Relaxed structures from a DFT study of CCHCHC adsorbed on Mo/Si-terminated tetragonal MoSi2(110)

They can include metastable forms and reference structures, such as a clean host or a free molecule. Learned potentials proposed many of the starting structures, and made any amorphous part.

A slab (C4H2Mo28Si56), relaxed in rev-vdW-DF2 with the first 42 atoms held:
90
Lattice="12.0174 0 0 -6.0044 10.4182 0 0 0 22.5" pbc="T T F"
Si 10.746 0.245 6
Mo 8.155 0.744 6
Si 5.564 1.243 6
Si 3.021 1.733 6
Mo 0.43 2.232 6
Si 9.857 2.732 6
Si 7.314 3.222 6
Mo 4.723 3.721 6
Si 2.132 4.22 6
Si -0.411 4.71 6
Mo -3.002 5.209 6
Si 6.424 5.708 6
Si 3.881 6.198 6
Mo 1.29 6.697 6
Si -1.301 7.197 6
Si -3.844 7.686 6
Mo 5.583 8.186 6
Si 2.992 8.685 6
Si 0.449 9.175 6
Mo -2.142 9.674 6
Si -4.733 10.173 6
Mo 0 0 8.274
Si 9.426 0.499 8.274
Si 6.884 0.989 8.274
Mo 4.293 1.488 8.274
Si 1.702 1.988 8.274
Si -0.841 2.477 8.274
Mo 8.585 2.977 8.274
Si 5.994 3.476 8.274
Si 3.451 3.966 8.274
Mo 0.86 4.465 8.274
Si -1.731 4.964 8.274
Si 7.744 5.454 8.274
Mo 5.153 5.953 8.274
Si 2.562 6.452 8.274
Si 0.019 6.942 8.274
Mo -2.572 7.441 8.274
Si 6.854 7.941 8.274
Si 4.312 8.431 8.274
Mo 1.721 8.93 8.274
Si -0.871 9.429 8.274
Si -3.413 9.919 8.274
Si 10.743 0.271 10.543
Mo 8.157 0.731 10.51
Si 5.571 1.228 10.549
Mo 0.431 2.246 10.492
Mo 4.724 3.708 10.521
Mo 9.003 5.217 10.549
Si 6.442 5.701 10.549
Mo 5.583 8.191 10.53
Mo -2.142 9.668 10.517
Si -4.722 10.197 10.544
Si 3.02 1.73 10.554
Si 9.856 2.735 10.557
Si 7.307 3.2 10.565
Si 2.132 4.207 10.564
Si -0.421 4.713 10.572
Si 3.861 6.196 10.55
Mo 1.298 6.701 10.552
Si -1.302 7.196 10.599
Si -3.851 7.691 10.598
Si 2.999 8.679 10.604
Si 0.456 9.171 10.583
Mo 0.016 0.094 12.679
Mo 4.312 1.462 12.688
Mo 8.589 2.949 12.707
Mo 0.842 4.449 12.707
Mo 5.131 5.83 12.712
Si 9.403 0.534 12.836
Si 6.889 0.969 12.804
Si 1.709 2.033 12.798
Si -0.839 2.508 12.796
Si 5.968 3.423 12.845
Si 3.476 3.894 12.847
Mo -2.603 7.471 12.763
Si 6.888 8.227 12.813
Si 4.385 8.698 12.81
Mo 1.743 8.94 12.765
Si -0.882 9.401 12.814
Si -3.37 9.962 12.846
Si -1.74 4.965 12.889
Si 7.772 5.272 12.856
Si 2.47 6.291 12.868
Si 0.008 6.924 12.893
C 6.926 6.696 13.822
C 3.795 7.294 13.832
C 5.951 6.257 14.824
C 4.545 6.528 14.828
H 6.259 5.487 15.541
H 3.979 5.925 15.549

A slab (C4H2Mo28Si56), relaxed in rev-vdW-DF2 with the first 42 atoms held:
90
Lattice="12.0174 0 0 -6.0044 10.4182 0 0 0 22.5" pbc="T T F"
Si 10.746 0.245 6
Mo 8.155 0.744 6
Si 5.564 1.243 6
Si 3.021 1.733 6
Mo 0.43 2.232 6
Si 9.857 2.732 6
Si 7.314 3.222 6
Mo 4.723 3.721 6
Si 2.132 4.22 6
Si -0.411 4.71 6
Mo -3.002 5.209 6
Si 6.424 5.708 6
Si 3.881 6.198 6
Mo 1.29 6.697 6
Si -1.301 7.197 6
Si -3.844 7.686 6
Mo 5.583 8.186 6
Si 2.992 8.685 6
Si 0.449 9.175 6
Mo -2.142 9.674 6
Si -4.733 10.173 6
Mo 0 0 8.274
Si 9.426 0.499 8.274
Si 6.884 0.989 8.274
Mo 4.293 1.488 8.274
Si 1.702 1.988 8.274
Si -0.841 2.477 8.274
Mo 8.585 2.977 8.274
Si 5.994 3.476 8.274
Si 3.451 3.966 8.274
Mo 0.86 4.465 8.274
Si -1.731 4.964 8.274
Si 7.744 5.454 8.274
Mo 5.153 5.953 8.274
Si 2.562 6.452 8.274
Si 0.019 6.942 8.274
Mo -2.572 7.441 8.274
Si 6.854 7.941 8.274
Si 4.312 8.431 8.274
Mo 1.721 8.93 8.274
Si -0.871 9.429 8.274
Si -3.413 9.919 8.274
Si 10.732 0.26 10.542
Mo 8.149 0.733 10.505
Si 5.556 1.2 10.543
Si 3.005 1.738 10.546
Mo 0.421 2.259 10.494
Mo 4.728 3.717 10.549
Mo 1.301 6.691 10.521
Mo 5.584 8.188 10.549
Mo -2.15 9.663 10.502
Si -4.735 10.218 10.55
Si 9.853 2.727 10.57
Si 7.311 3.197 10.575
Si 2.146 4.22 10.576
Si -0.415 4.721 10.574
Mo 9.008 5.213 10.553
Si 6.427 5.706 10.58
Si 3.889 6.194 10.596
Si -1.295 7.2 10.576
Si -3.845 7.707 10.576
Si 3.009 8.677 10.577
Si 0.452 9.159 10.556
Mo -0.048 0.108 12.694
Mo 4.243 1.419 12.678
Mo 8.563 2.929 12.75
Mo 0.873 4.478 12.704
Mo 1.737 8.901 12.702
Si 9.422 0.489 12.791
Si 1.678 2.023 12.801
Si -0.846 2.537 12.795
Si 5.927 3.075 12.77
Si 7.887 5.423 12.753
Mo 5.293 5.921 12.808
Si 0.045 6.943 12.829
Mo -2.583 7.489 12.75
Si 6.894 8.336 12.772
Si -0.868 9.405 12.791
Si -3.381 9.963 12.85
Si 6.926 0.876 12.853
Si 3.48 3.949 12.899
Si -1.692 4.981 12.916
Si 2.595 6.431 12.851
Si 4.326 8.417 12.896
C 6.75 4.315 13.769
C 7.238 6.881 13.762
C 6.149 5.043 14.865
C 6.413 6.427 14.861
H 5.502 4.564 15.604
H 5.989 7.113 15.598

A slab (C4H2Mo28Si56), relaxed in rev-vdW-DF2 with the first 42 atoms held:
90
Lattice="12.0174 0 0 -6.0044 10.4182 0 0 0 22.5" pbc="T T F"
Si 10.746 0.245 6
Mo 8.155 0.744 6
Si 5.564 1.243 6
Si 3.021 1.733 6
Mo 0.43 2.232 6
Si 9.857 2.732 6
Si 7.314 3.222 6
Mo 4.723 3.721 6
Si 2.132 4.22 6
Si -0.411 4.71 6
Mo -3.002 5.209 6
Si 6.424 5.708 6
Si 3.881 6.198 6
Mo 1.29 6.697 6
Si -1.301 7.197 6
Si -3.844 7.686 6
Mo 5.583 8.186 6
Si 2.992 8.685 6
Si 0.449 9.175 6
Mo -2.142 9.674 6
Si -4.733 10.173 6
Mo 0 0 8.274
Si 9.426 0.499 8.274
Si 6.884 0.989 8.274
Mo 4.293 1.488 8.274
Si 1.702 1.988 8.274
Si -0.841 2.477 8.274
Mo 8.585 2.977 8.274
Si 5.994 3.476 8.274
Si 3.451 3.966 8.274
Mo 0.86 4.465 8.274
Si -1.731 4.964 8.274
Si 7.744 5.454 8.274
Mo 5.153 5.953 8.274
Si 2.562 6.452 8.274
Si 0.019 6.942 8.274
Mo -2.572 7.441 8.274
Si 6.854 7.941 8.274
Si 4.312 8.431 8.274
Mo 1.721 8.93 8.274
Si -0.871 9.429 8.274
Si -3.413 9.919 8.274
Si 5.538 1.249 10.516
Mo 0.439 2.242 10.532
Mo 4.73 3.722 10.516
Mo 9.013 5.185 10.544
Mo 1.294 6.702 10.485
Mo 5.582 8.192 10.521
Mo -2.148 9.673 10.513
Si 10.756 0.242 10.576
Mo 8.153 0.748 10.565
Si 3.002 1.743 10.564
Si 9.864 2.723 10.585
Si 7.306 3.215 10.586
Si 2.153 4.24 10.552
Si -0.409 4.739 10.561
Si 6.439 5.705 10.576
Si 3.889 6.201 10.556
Si -1.306 7.198 10.55
Si -3.852 7.679 10.56
Si 2.984 8.669 10.574
Si 0.437 9.16 10.572
Si -4.732 10.174 10.579
Mo 4.254 1.503 12.69
Mo 0.925 4.567 12.693
Mo 5.172 5.961 12.704
Mo -2.595 7.427 12.7
Mo 1.683 8.889 12.731
Mo 11.995 0.001 12.764
Si 9.391 0.333 12.822
Si 6.606 0.872 12.781
Si -0.579 2.725 12.776
Si 3.488 3.99 12.833
Si 2.595 6.502 12.78
Si 0.008 6.948 12.765
Si 6.843 7.968 12.814
Si 4.339 8.4 12.85
Si -3.424 9.908 12.81
Si 1.748 2.035 12.915
Mo 8.651 2.871 12.859
Si 5.974 3.484 12.854
Si -1.764 5 12.88
Si 7.773 5.383 12.879
Si -0.956 9.381 12.859
C 10.453 1.591 13.77
C 7.951 0.902 13.978
C 9.724 2.206 14.87
C 8.362 1.832 14.986
H 10.189 2.935 15.538
H 7.698 2.263 15.74

A slab (C4H2Mo28Si56), relaxed in rev-vdW-DF2 with the first 42 atoms held:
90
Lattice="12.0174 0 0 -6.0044 10.4182 0 0 0 22.5" pbc="T T F"
Si 10.746 0.245 6
Mo 8.155 0.744 6
Si 5.564 1.243 6
Si 3.021 1.733 6
Mo 0.43 2.232 6
Si 9.857 2.732 6
Si 7.314 3.222 6
Mo 4.723 3.721 6
Si 2.132 4.22 6
Si -0.411 4.71 6
Mo -3.002 5.209 6
Si 6.424 5.708 6
Si 3.881 6.198 6
Mo 1.29 6.697 6
Si -1.301 7.197 6
Si -3.844 7.686 6
Mo 5.583 8.186 6
Si 2.992 8.685 6
Si 0.449 9.175 6
Mo -2.142 9.674 6
Si -4.733 10.173 6
Mo 0 0 8.274
Si 9.426 0.499 8.274
Si 6.884 0.989 8.274
Mo 4.293 1.488 8.274
Si 1.702 1.988 8.274
Si -0.841 2.477 8.274
Mo 8.585 2.977 8.274
Si 5.994 3.476 8.274
Si 3.451 3.966 8.274
Mo 0.86 4.465 8.274
Si -1.731 4.964 8.274
Si 7.744 5.454 8.274
Mo 5.153 5.953 8.274
Si 2.562 6.452 8.274
Si 0.019 6.942 8.274
Mo -2.572 7.441 8.274
Si 6.854 7.941 8.274
Si 4.312 8.431 8.274
Mo 1.721 8.93 8.274
Si -0.871 9.429 8.274
Si -3.413 9.919 8.274
Mo 8.162 0.753 10.506
Mo 0.434 2.245 10.515
Mo 4.714 3.71 10.524
Mo -2.998 5.207 10.514
Si 6.447 5.69 10.547
Mo 1.297 6.693 10.546
Si 2.986 8.702 10.528
Mo -2.147 9.66 10.51
Si 10.752 0.262 10.575
Si 5.568 1.233 10.552
Si 3.015 1.714 10.555
Si 9.86 2.736 10.556
Si 7.306 3.218 10.564
Si 2.136 4.215 10.6
Si -0.408 4.709 10.587
Si 3.868 6.197 10.555
Si -1.301 7.193 10.582
Si -3.843 7.678 10.556
Mo 5.585 8.177 10.572
Si 0.439 9.184 10.555
Si -4.734 10.174 10.581
Mo -0.003 0.064 12.726
Mo 4.314 1.445 12.699
Mo 8.586 2.985 12.705
Mo 5.16 5.92 12.717
Mo -2.595 7.438 12.725
Mo 1.697 8.973 12.691
Si 9.393 0.543 12.837
Si 6.893 1.022 12.805
Si 1.669 1.95 12.846
Si -0.836 2.513 12.8
Si 5.99 3.45 12.826
Si 3.415 3.707 12.825
Mo 0.881 4.451 12.767
Si -1.757 4.967 12.832
Si 7.744 5.441 12.818
Si 2.49 6.667 12.807
Si 4.206 8.542 12.831
Si -0.897 9.399 12.814
Si -3.387 9.926 12.841
Si 0 6.963 12.883
Si 6.899 7.967 12.906
C 3.234 5.31 13.808
C 5.347 7.718 14.048
C 4.265 5.51 14.829
C 5.201 6.589 14.933
H 4.497 4.653 15.473
H 6.023 6.384 15.632

A slab (C4H2Mo28Si56), relaxed in rev-vdW-DF2 with the first 42 atoms held:
90
Lattice="12.0174 0 0 -6.0044 10.4182 0 0 0 22.5" pbc="T T F"
Si 10.746 0.245 6
Mo 8.155 0.744 6
Si 5.564 1.243 6
Si 3.021 1.733 6
Mo 0.43 2.232 6
Si 9.857 2.732 6
Si 7.314 3.222 6
Mo 4.723 3.721 6
Si 2.132 4.22 6
Si -0.411 4.71 6
Mo -3.002 5.209 6
Si 6.424 5.708 6
Si 3.881 6.198 6
Mo 1.29 6.697 6
Si -1.301 7.197 6
Si -3.844 7.686 6
Mo 5.583 8.186 6
Si 2.992 8.685 6
Si 0.449 9.175 6
Mo -2.142 9.674 6
Si -4.733 10.173 6
Mo 0 0 8.274
Si 9.426 0.499 8.274
Si 6.884 0.989 8.274
Mo 4.293 1.488 8.274
Si 1.702 1.988 8.274
Si -0.841 2.477 8.274
Mo 8.585 2.977 8.274
Si 5.994 3.476 8.274
Si 3.451 3.966 8.274
Mo 0.86 4.465 8.274
Si -1.731 4.964 8.274
Si 7.744 5.454 8.274
Mo 5.153 5.953 8.274
Si 2.562 6.452 8.274
Si 0.019 6.942 8.274
Mo -2.572 7.441 8.274
Si 6.854 7.941 8.274
Si 4.312 8.431 8.274
Mo 1.721 8.93 8.274
Si -0.871 9.429 8.274
Si -3.413 9.919 8.274
Mo 8.155 0.751 10.53
Mo 0.419 2.239 10.518
Mo 4.727 3.72 10.544
Si -0.39 4.717 10.524
Si 6.402 5.711 10.543
Mo 1.304 6.696 10.512
Si -3.847 7.722 10.539
Mo 5.586 8.185 10.521
Mo -2.143 9.659 10.515
Si 10.736 0.245 10.568
Si 5.563 1.222 10.569
Si 3.007 1.726 10.559
Si 9.858 2.723 10.57
Si 7.308 3.213 10.585
Si 2.141 4.211 10.579
Mo -2.991 5.229 10.562
Si 3.879 6.199 10.585
Si -1.278 7.211 10.566
Si 2.999 8.69 10.556
Si 0.45 9.175 10.566
Si -4.735 10.189 10.572
Mo 12.001 0.009 12.706
Mo 4.236 1.431 12.701
Mo 0.847 4.469 12.702
Si 7.724 5.687 12.667
Mo 1.739 8.924 12.697
Si 9.402 0.542 12.847
Si 1.666 1.99 12.835
Si -0.853 2.448 12.838
Mo 8.532 2.994 12.784
Si 5.806 3.248 12.83
Si -1.635 4.947 12.762
Mo 5.196 5.965 12.755
Si 2.574 6.441 12.83
Si 0.123 6.951 12.828
Mo -2.539 7.417 12.804
Si 4.304 8.42 12.818
Si -0.889 9.437 12.837
Si -3.413 9.88 12.841
Si 6.909 0.93 12.876
Si 3.423 3.938 12.9
Si 6.787 8.028 12.853
C 6.902 4.399 13.729
C -2.791 5.917 14.14
C 7.767 4.018 14.834
C 8.967 4.769 14.958
H 7.487 3.279 15.589
H -2.331 4.5 15.743
